Relaxed surfaces of TbIrGa3 (Pnma)

Miller indices refer to the conventional cell with roughly a = 8.3 Å, b = 4.1 Å, c = 10.6 Å. A slab's termination, or an adsorbate's site, needn't be the most stable one. Unless it was free, the lattice is the bulk crystal's, which may come from another functional.

A (101) slab (24 Ga, 8 Ir and 8 Tb atoms), relaxed in r2SCAN:
40
Lattice="4.2262 0 0 0 13.4729 0 0 0 27.6144" pbc="T T F"
Ga 3.17 9.608 7.643
Ga 3.17 2.514 7.678
Tb 3.17 6.923 8.715
Ir 1.057 2.325 8.845
Tb 3.17 13.276 9.037
Ga 1.057 4.614 9.408
Ga 1.057 8.885 9.461
Ir 3.17 10.238 10.043
Ga 1.057 11.532 10.075
Ga 3.17 2.71 10.404
Ir 1.057 6.64 10.718
Ga 1.057 0.679 10.779
Ga 3.17 8.029 11.477
Ga 3.17 5.246 11.583
Ga 3.17 11.878 12
Ir 3.17 0.909 12.21
Tb 1.057 3.291 12.437
Tb 1.057 9.692 12.64
Ga 1.057 6.364 13.186
Ga 1.057 0.009 13.377
Ga 3.17 8.336 14.237
Ga 3.17 1.98 14.429
Tb 3.17 12.126 14.975
Tb 3.17 5.053 15.177
Ir 1.057 7.436 15.404
Ga 1.057 9.939 15.614
Ga 1.057 3.099 16.031
Ga 1.057 0.315 16.138
Ga 3.17 7.666 16.835
Ir 3.17 1.705 16.896
Ga 1.057 5.634 17.21
Ga 3.17 10.286 17.539
Ir 1.057 11.58 17.571
Ga 3.17 3.73 18.207
Ga 3.17 12.933 18.153
Tb 1.057 8.541 18.577
Ir 3.17 6.02 18.769
Tb 1.057 1.421 18.9
Ga 1.057 5.83 19.936
Ga 1.057 12.209 19.971

A (101) slab (24 Ga, 8 Ir and 8 Tb atoms), relaxed in r2SCAN:
40
Lattice="4.2262 0 0 0 13.4729 0 0 0 29.5447" pbc="T T F"
Ga 1.057 0.876 8.044
Ga 3.17 3.529 9.011
Tb 3.17 7.038 9.757
Ir 1.057 2.371 9.912
Tb 3.17 13.281 9.874
Ga 1.057 4.775 10.144
Ga 1.057 8.953 10.486
Ga 1.057 11.481 10.697
Ir 3.17 10.147 11.124
Ga 3.17 2.618 11.431
Ir 1.057 6.641 11.692
Ga 1.057 0.63 11.752
Ga 3.17 5.239 12.507
Ga 3.17 7.978 12.524
Ga 3.17 11.9 12.846
Ir 3.17 0.856 13.202
Tb 1.057 3.324 13.389
Tb 1.057 9.691 13.595
Ga 1.057 6.346 14.165
Ga 1.057 13.44 14.353
Ga 3.17 8.378 15.191
Ga 3.17 1.999 15.38
Tb 3.17 12.126 15.95
Tb 3.17 5.021 16.155
Ir 1.057 7.489 16.343
Ga 1.057 9.917 16.699
Ga 1.057 0.367 17.021
Ga 1.057 3.105 17.038
Ga 3.17 7.715 17.793
Ir 3.17 1.704 17.853
Ga 1.057 5.727 18.114
Ir 1.057 11.671 18.421
Ga 3.17 10.337 18.847
Ga 3.17 12.865 19.059
Ga 3.17 3.57 19.401
Ir 3.17 5.973 19.633
Tb 1.057 8.537 19.67
Tb 1.057 1.307 19.787
Ga 1.057 4.816 20.534
Ga 3.17 7.468 21.501

A (001) slab (12 Ga, 4 Ir and 4 Tb atoms), relaxed in r2SCAN:
20
Lattice="4.2262 0 0 0 8.3122 0 0 0 25.4656" pbc="T T F"
Ga 3.17 7.769 7.867
Tb 1.057 1.875 8.087
Ir 1.057 7.577 8.992
Ga 1.057 5.219 9.407
Ga 3.17 2.839 9.801
Ga 3.17 7.393 10.599
Ga 1.057 0.868 10.899
Ir 1.057 3.418 11.024
Ga 3.17 4.678 11.842
Tb 1.057 6.653 12.511
Tb 3.17 1.659 12.954
Ga 1.057 3.634 13.624
Ir 3.17 4.894 14.442
Ga 3.17 7.444 14.567
Ga 1.057 0.919 14.867
Ga 1.057 5.473 15.665
Ga 3.17 3.093 16.059
Ir 3.17 0.735 16.474
Tb 3.17 6.437 17.379
Ga 1.057 0.543 17.598

A (102) slab (36 Ga, 12 Ir and 12 Tb atoms), relaxed in r2SCAN:
60
Lattice="4.2262 0 0 0 19.718 0 0 0 28.0352" pbc="T T F"
Ga 1.057 18.092 7.816
Ga 1.057 15.562 7.851
Tb 3.17 10.893 8.341
Ga 1.057 12.991 8.305
Tb 1.057 1.304 8.483
Ga 1.057 4.418 8.634
Ir 3.17 14.308 8.628
Ga 3.17 7.27 8.775
Ir 3.17 19.125 8.996
Ga 1.057 8.869 9.544
Ga 3.17 16.658 9.477
Ir 1.057 6.473 9.978
Ir 1.057 11.197 10.271
Ga 1.057 18.36 10.505
Ga 3.17 12.736 10.648
Tb 3.17 4.155 10.748
Ga 3.17 0.993 10.793
Tb 1.057 14.788 11.017
Ga 3.17 7.261 11.36
Ga 3.17 10.13 11.536
Ga 1.057 2.694 12.212
Ga 1.057 5.479 12.338
Tb 3.17 17.82 12.496
Ga 1.057 11.734 12.71
Ga 1.057 0.093 12.964
Tb 1.057 8.572 12.985
Ga 3.17 14.002 13.007
Ir 3.17 1.567 13.128
Ir 3.17 6.203 13.628
Ga 1.057 15.906 13.913
Ga 3.17 3.812 14.122
Ir 1.057 13.515 14.407
Ir 1.057 18.151 14.907
Ga 1.057 5.716 15.028
Tb 3.17 11.146 15.05
Ga 3.17 19.625 15.071
Ga 3.17 7.984 15.325
Tb 1.057 1.898 15.539
Ga 3.17 14.239 15.698
Ga 3.17 17.024 15.823
Ga 1.057 9.588 16.499
Ga 1.057 12.457 16.675
Tb 3.17 4.93 17.019
Ga 1.057 18.725 17.242
Tb 1.057 15.563 17.287
Ga 1.057 6.982 17.388
Ga 3.17 1.358 17.531
Ir 3.17 8.521 17.764
Ir 3.17 13.245 18.058
Ga 3.17 10.849 18.491
Ga 1.057 3.06 18.558
Ir 1.057 0.593 19.04
Ga 1.057 12.448 19.26
Ir 1.057 5.41 19.407
Ga 3.17 15.3 19.401
Tb 3.17 18.414 19.553
Ga 3.17 6.727 19.73
Tb 1.057 8.825 19.694
Ga 3.17 1.626 20.219
Ga 3.17 4.156 20.184

A (212) slab (48 Ga, 16 Ir and 16 Tb atoms), relaxed in r2SCAN:
80
Lattice="11.8548 0 0 -5.8283 12.1471 0 0 0 24.9167" pbc="T T F"
Ga 3.996 8.339 7.747
Ga 3.121 5.521 8.062
Ir 1.698 7.404 8.064
Ir 7.535 1.649 8.248
Tb 6.914 9.014 8.171
Ga 0.084 5.518 8.269
Tb 9.9 3.267 8.413
Ga 5.062 1.991 8.497
Ga -3.077 11.285 8.46
Ga 9.271 0.066 8.636
Ga 7.069 4.078 8.577
Ga 0.548 11.622 8.672
Ga 0.238 0.012 8.771
Ga 5.963 6.355 8.815
Ga 8.663 6.489 8.759
Tb 1.998 2.532 9.005
Tb -0.948 8.812 9.119
Ga 2.022 9.562 9.232
Ir 4.588 10.238 9.296
Ir 4.602 4.215 9.399
Ir 4.36 0.104 10.022
Ga 1.149 6.905 10.406
Ir -1.315 6.121 10.47
Ga -0.122 3.967 10.748
Tb 4.032 7.619 10.798
Tb 7.091 1.901 10.911
Ga 8.771 4.349 10.87
Ga 1.927 0.372 11.001
Ga 6.319 9.988 10.972
Ga 4.126 2.414 11.217
Ga 2.891 4.858 11.203
Ga -2.661 10.188 11.182
Ga 5.928 5.095 11.315
Ga 3.265 10.796 11.421
Tb 10.939 0.958 11.51
Ga 0.126 11.099 11.56
Tb 7.952 7.483 11.719
Ir 1.461 9.039 11.792
Ir 1.635 2.714 11.951
Ga -0.992 8.14 11.984
Ga -1.823 5.453 12.932
Ir -4.45 10.879 12.965
Ir 7.579 4.554 13.125
Tb 1.088 6.11 13.198
Tb 3.929 0.487 13.407
Ga 8.914 2.494 13.356
Ga 5.775 2.797 13.496
Ga 3.112 8.498 13.601
Ga -0.154 3.404 13.735
Ga 6.148 8.735 13.713
Ga 4.913 11.178 13.7
Ga 1.086 1.074 13.915
Ga 2.721 3.605 13.945
Ga 0.269 9.244 14.046
Tb 1.949 11.692 14.006
Tb 5.008 5.973 14.118
Ga -2.693 9.626 14.168
Ir -1.5 7.472 14.447
Ga 7.89 6.688 14.51
Ir 10.508 1.342 14.894
Ir 4.438 9.378 15.517
Ir 4.452 3.355 15.621
Ga 7.018 4.03 15.684
Tb -1.867 4.78 15.797
Tb -4.813 11.061 15.911
Ga 2.775 1.433 16.146
Ga 3.077 7.237 16.102
Ga 8.492 1.971 16.245
Ga 0.377 7.104 16.158
Ga 5.597 1.38 16.281
Ga 1.97 9.515 16.34
Ga 3.978 11.602 16.42
Ga 0.262 2.308 16.457
Tb -0.86 10.326 16.503
Ga -2.899 8.075 16.647
Tb 2.125 4.579 16.746
Ir 1.505 11.944 16.669
Ir 7.342 6.189 16.852
Ga 5.919 8.072 16.854
Ga 5.044 5.254 17.17

A (103) slab (48 Ga, 16 Ir and 16 Tb atoms), relaxed in r2SCAN:
80
Lattice="4.2262 0 0 0 27.0973 0 0 0 28.405" pbc="T T F"
Ga 3.17 3.317 7.93
Ga 3.17 24.741 7.984
Ga 1.057 22.95 8.174
Ga 1.057 16.832 8.323
Ga 1.057 0.518 8.374
Tb 1.057 19.817 8.532
Ga 1.057 14.341 8.766
Ir 1.057 2.847 8.927
Tb 1.057 5.636 9.134
Ir 1.057 25.323 9.085
Ir 3.17 18.06 9.313
Ga 1.057 11.893 9.673
Ir 3.17 13.245 9.749
Tb 3.17 9.841 9.974
Ga 3.17 15.702 10.18
Ga 3.17 26.265 10.288
Ga 3.17 2.046 10.368
Tb 3.17 22.923 10.396
Ga 1.057 17.515 10.941
Ga 3.17 19.858 10.889
Ga 3.17 5.889 11.019
Ga 1.057 3.529 11.315
Ga 1.057 7.996 11.424
Ga 1.057 24.599 11.573
Tb 1.057 0.559 11.846
Ir 1.057 10.431 11.898
Ga 3.17 12.033 12.002
Tb 1.057 14.134 12
Ga 1.057 21.816 12.054
Ir 1.057 5.769 12.442
Ir 3.17 25.494 12.755
Tb 3.17 17.303 13.008
Ga 1.057 19.354 13.146
Ir 3.17 20.849 13.079
Ga 3.17 9.553 13.195
Ga 3.17 6.745 13.507
Tb 3.17 3.508 13.55
Ga 3.17 23.237 13.722
Ga 1.057 11.472 14.137
Ga 3.17 13.708 14.142
Ga 3.17 0.327 14.268
Ga 1.057 25.188 14.263
Ga 1.057 15.659 14.683
Ga 1.057 5.053 14.898
Tb 1.057 8.291 14.855
Ga 1.057 2.245 15.21
Ir 1.057 18.047 15.326
Ga 3.17 19.542 15.259
Tb 1.057 21.593 15.397
Ir 1.057 13.401 15.65
Ir 3.17 6.029 15.963
Ga 3.17 17.08 16.351
Tb 3.17 24.762 16.405
Ga 1.057 26.862 16.403
Ir 3.17 1.368 16.507
Tb 3.17 11.24 16.559
Ga 3.17 14.297 16.832
Ga 3.17 3.803 16.981
Ga 3.17 8.269 17.09
Ga 1.057 5.91 17.386
Ga 1.057 19.038 17.516
Ga 3.17 21.381 17.464
Ga 1.057 9.753 18.037
Tb 1.057 15.973 18.009
Ga 1.057 12.631 18.117
Ga 1.057 23.193 18.225
Tb 1.057 1.957 18.431
Ir 1.057 25.651 18.656
Ga 3.17 27.003 18.732
Ir 1.057 20.836 19.092
Tb 3.17 6.163 19.271
Ir 3.17 13.573 19.32
Ir 3.17 8.951 19.478
Ga 3.17 24.555 19.639
Tb 3.17 19.079 19.873
Ga 3.17 11.281 20.031
Ga 3.17 22.064 20.082
Ga 3.17 15.946 20.231
Ga 1.057 14.155 20.421
Ga 1.057 8.481 20.475

A (011) slab (36 Ga, 12 Ir and 12 Tb atoms), relaxed in r2SCAN:
60
Lattice="8.3122 0 0 0 11.4144 0 0 0 26.894" pbc="T T F"
Ga 7.008 4.537 7.825
Ga 5.46 10.244 7.825
Ga 7.772 0.216 8.229
Ga 4.696 5.923 8.229
Tb 2.234 1.565 8.791
Tb 1.922 7.272 8.791
Ir 7.529 2.523 9.145
Ir 4.939 8.23 9.145
Ga 5.119 3.079 9.232
Ga 7.349 8.786 9.232
Ga 0.903 4.342 9.386
Ga 3.253 10.049 9.386
Ir 3.285 4.562 9.814
Ir 0.871 10.269 9.814
Tb 5.801 0.266 10.52
Tb 6.668 5.973 10.52
Ga 0.453 1.159 10.932
Ga 3.703 6.867 10.932
Ga 2.873 2.535 11.391
Ga 1.283 8.243 11.391
Ga 7.119 3.2 11.574
Ga 5.349 8.907 11.574
Ga 4.629 4.416 12.049
Ga 7.839 10.123 12.049
Tb 1.708 5.513 12.587
Tb 2.449 11.22 12.587
Ir 7.418 1.042 13.057
Ir 5.051 6.75 13.057
Ga 5.013 1.493 13.258
Ga 7.455 7.201 13.258
Ga 0.857 2.649 13.636
Ga 3.299 8.356 13.636
Ir 3.262 3.1 13.837
Ir 0.895 8.807 13.837
Tb 6.605 4.336 14.307
Tb 5.864 10.044 14.307
Ga 3.683 5.434 14.845
Ga 0.473 11.141 14.845
Ga 2.963 0.942 15.319
Ga 1.193 6.65 15.319
Ga 7.029 1.607 15.503
Ga 5.439 7.314 15.503
Ga 4.609 2.983 15.962
Ga 7.859 8.69 15.962
Tb 1.645 3.877 16.374
Tb 2.511 9.584 16.374
Ir 5.027 5.288 17.08
Ir 7.441 10.995 17.08
Ga 7.409 5.508 17.508
Ga 5.06 11.215 17.508
Ga 0.963 1.063 17.661
Ir 3.373 1.619 17.749
Ga 3.193 6.771 17.661
Ir 0.783 7.326 17.749
Tb 6.39 2.578 18.103
Tb 6.078 8.285 18.103
Ga 3.616 3.926 18.665
Ga 0.54 9.633 18.665
Ga 1.304 5.312 19.069
Ga 2.852 11.02 19.069

A (112) slab (48 Ga, 16 Ir and 16 Tb atoms), relaxed in r2SCAN with the first 28 atoms held:
80
Lattice="9.3249 0 0 3.8308 13.0075 0 0 0 27.6845" pbc="T T F"
Ir 8.206 8.159 11.893
Tb 9.563 3.152 12.089
Ir 2.586 5.342 12.202
Ga 8.179 0.526 12.269
Ir 3.16 1.204 12.528
Ga 6.892 6.02 12.461
Tb 5.508 3.395 12.641
Ir 10.696 11.395 12.837
Ga 5.306 0.231 13.174
Ga 6.39 11.862 13.392
Ga 8.548 10.122 13.501
Ga 4.145 6.267 13.832
Ga 1.013 0.995 13.948
Ga 2.818 3.369 13.853
Tb 11.128 8.386 13.876
Tb 5.858 8.986 13.924
Ga 3.516 11.105 13.969
Ga 8.438 7.25 14.3
Ga 10.596 5.509 14.409
Ga 7.85 4.134 14.626
Ir 6.29 5.977 14.964
Tb 7.648 0.97 15.16
Ir 9.995 3.16 15.273
Ga 10.095 11.352 15.34
Ga 4.976 3.838 15.532
Ir 5.076 12.03 15.599
Tb 3.593 1.213 15.712
Ir 8.781 9.212 15.908
Ga 7.913 11.101 7.8
Tb 5.422 12.789 7.927
Tb 5.917 0.668 8.046
Ga 4.966 5.401 8.031
Ga 3.13 2.399 8.098
Ga 12.06 11.551 8.17
Ga 11.803 8.763 8.448
Ga 5.311 9.788 8.358
Ir 9.989 10.353 8.829
Ga 9.982 2.715 9.074
Ir 4.441 7.509 9.101
Tb 2.08 5.477 9.229
Ir 5.047 3.315 9.309
Ga 8.972 8.112 9.269
Ir 8.733 0.53 9.697
Tb 7.482 5.546 9.678
Ga 7.303 2.532 9.993
Ga 4.519 1.046 10.45
Ga 10.446 12.266 10.459
Ga 6.175 8.379 10.567
Ga 4.749 5.514 10.787
Ga 1.582 0.352 10.873
Ga 2.938 3.169 10.857
Tb 7.719 11.135 10.882
Tb 3.758 10.635 10.959
Ga 10.331 9.445 11.207
Ga 3.233 7.717 11.332
Ga 9.715 6.275 11.633
Ga 7.257 11.074 16.18
Ga 6.654 7.99 16.526
Ga 4.395 9.613 16.464
Ga 11.09 8.888 16.82
Ga 12.219 11.745 16.904
Ga 0.935 1.226 17.025
Ga 2.135 4.019 17.033
Tb 9.206 6.337 16.998
Tb 4.122 6.687 17.121
Ga 8.552 3.255 17.422
Ga 6.638 4.969 17.436
Ir 4.324 3.722 17.97
Tb 9.504 11.851 18.113
Ir 8.062 0.89 18.178
Ga 6.02 2.087 18.318
Tb 5.521 11.848 18.542
Ga 3.22 1.576 18.621
Ga 7.812 9.274 18.56
Ir 3.057 9.93 18.731
Ir 6.481 7.092 18.86
Ga 10.213 8.959 19.293
Ga 4.975 8.772 19.541
Ga 5.169 5.196 19.681
Ga 12.07 12.092 19.778

A (101) slab (72 Ga, 24 Ir and 24 Tb atoms), relaxed in r2SCAN:
120
Lattice="12.6787 0 0 4.2262 13.4729 0 0 0 29.5447" pbc="T T F"
Ga 7.405 13.03 8.132
Ga 9.694 11.639 8.211
Ga 5.104 11.664 8.2
Ga 5.383 9.307 8.62
Ga 9.407 9.276 8.563
Ga 13.738 10.013 8.937
Tb 13.74 13.394 9.707
Tb 9.521 6.44 9.808
Tb 5.252 6.454 9.776
Tb 13.759 6.641 9.764
Ir 7.388 11.092 9.784
Ir 11.632 11.28 9.828
Ir 15.853 11.259 9.808
Tb 1.029 0.444 9.92
Tb 5.33 0.442 9.912
Ga 11.538 8.858 10.145
Ga 7.41 8.724 10.235
Ga 3.262 8.85 10.193
Ga 3.125 4.598 10.54
Ga 7.369 4.615 10.511
Ga 11.7 4.663 10.562
Ga 3.181 2.081 10.844
Ga 7.527 2.09 10.804
Ga 11.493 2.091 10.755
Ir 13.706 3.337 11.147
Ir 5.302 3.381 11.128
Ir 9.529 3.526 11.16
Ga 5.31 10.849 11.176
Ga 9.479 10.863 11.161
Ga 13.75 10.874 11.375
Ga 7.401 12.856 11.624
Ir 3.139 6.932 11.745
Ir 11.676 6.99 11.743
Ga 11.646 12.937 11.703
Ga 15.84 12.913 11.689
Ir 7.389 6.879 11.796
Ga 13.732 5.545 12.523
Ga 5.293 8.267 12.522
Ga 9.498 8.291 12.501
Ga 13.754 8.333 12.532
Ga 5.257 5.543 12.564
Ga 9.553 5.608 12.623
Ga 9.51 1.636 12.8
Ga 1.034 1.589 12.899
Ga 5.326 1.618 12.886
Ir 5.285 12.569 13.077
Ir 9.512 12.593 13.071
Ir 13.75 12.659 13.142
Tb 3.219 10.227 13.299
Tb 7.405 10.236 13.287
Tb 11.581 10.231 13.27
Tb 3.162 3.821 13.632
Tb 7.414 3.848 13.616
Tb 11.628 3.81 13.623
Ga 3.168 0.08 14.243
Ga 3.201 7.21 14.223
Ga 7.418 7.177 14.242
Ga 11.586 7.168 14.213
Ga 7.395 0.083 14.292
Ga 11.644 0.07 14.299
Ga 5.294 5.159 15.238
Ga 13.724 5.172 15.232
Ga 9.522 5.162 15.288
Ga 5.33 11.547 15.317
Ga 9.498 11.538 15.288
Ga 13.715 11.505 15.308
Tb 1.062 1.432 15.908
Tb 5.276 1.394 15.914
Tb 9.528 1.421 15.898
Tb 9.511 8.479 16.244
Tb 13.697 8.488 16.232
Tb 5.335 8.484 16.261
Ir 3.166 6.056 16.389
Ir 7.404 6.122 16.459
Ir 11.631 6.146 16.453
Ga 7.364 3.624 16.645
Ga 11.656 3.653 16.631
Ga 3.18 3.606 16.731
Ga 7.363 13.107 16.908
Ga 7.418 10.424 17.03
Ga 11.623 10.448 17.009
Ga 15.841 10.382 16.999
Ga 11.659 13.172 16.966
Ga 15.862 13.17 17.007
Ir 9.528 11.836 17.734
Ga 5.27 5.778 17.828
Ga 13.755 5.802 17.841
Ir 5.24 11.726 17.788
Ir 13.777 11.783 17.785
Ga 9.515 5.859 17.907
Ga 3.166 7.841 18.155
Ir 3.16 1.716 18.371
Ir 7.388 1.861 18.402
Ir 11.663 1.906 18.383
Ga 7.437 7.852 18.37
Ga 11.606 7.866 18.355
Ga 5.163 3.152 18.727
Ga 9.509 3.161 18.686
Ga 1.197 3.151 18.776
Ga 0.99 0.579 18.968
Ga 5.32 0.627 19.02
Ga 9.565 0.644 18.991
Ga 13.654 9.865 19.338
Ga 9.506 9.991 19.296
Ga 5.378 9.857 19.386
Tb 7.36 4.8 19.619
Tb 11.661 4.798 19.611
Ir 5.284 7.435 19.702
Ir 13.742 7.456 19.722
Ir 9.528 7.623 19.746
Tb 7.395 12.275 19.723
Tb 3.176 5.321 19.824
Tb 15.836 12.074 19.766
Tb 11.664 12.261 19.755
Ga 3.178 8.702 20.594
Ga 11.533 9.408 20.911
Ga 7.509 9.439 20.968
Ga 7.222 7.076 21.32
Ga 11.812 7.051 21.33
Ga 9.512 5.685 21.398
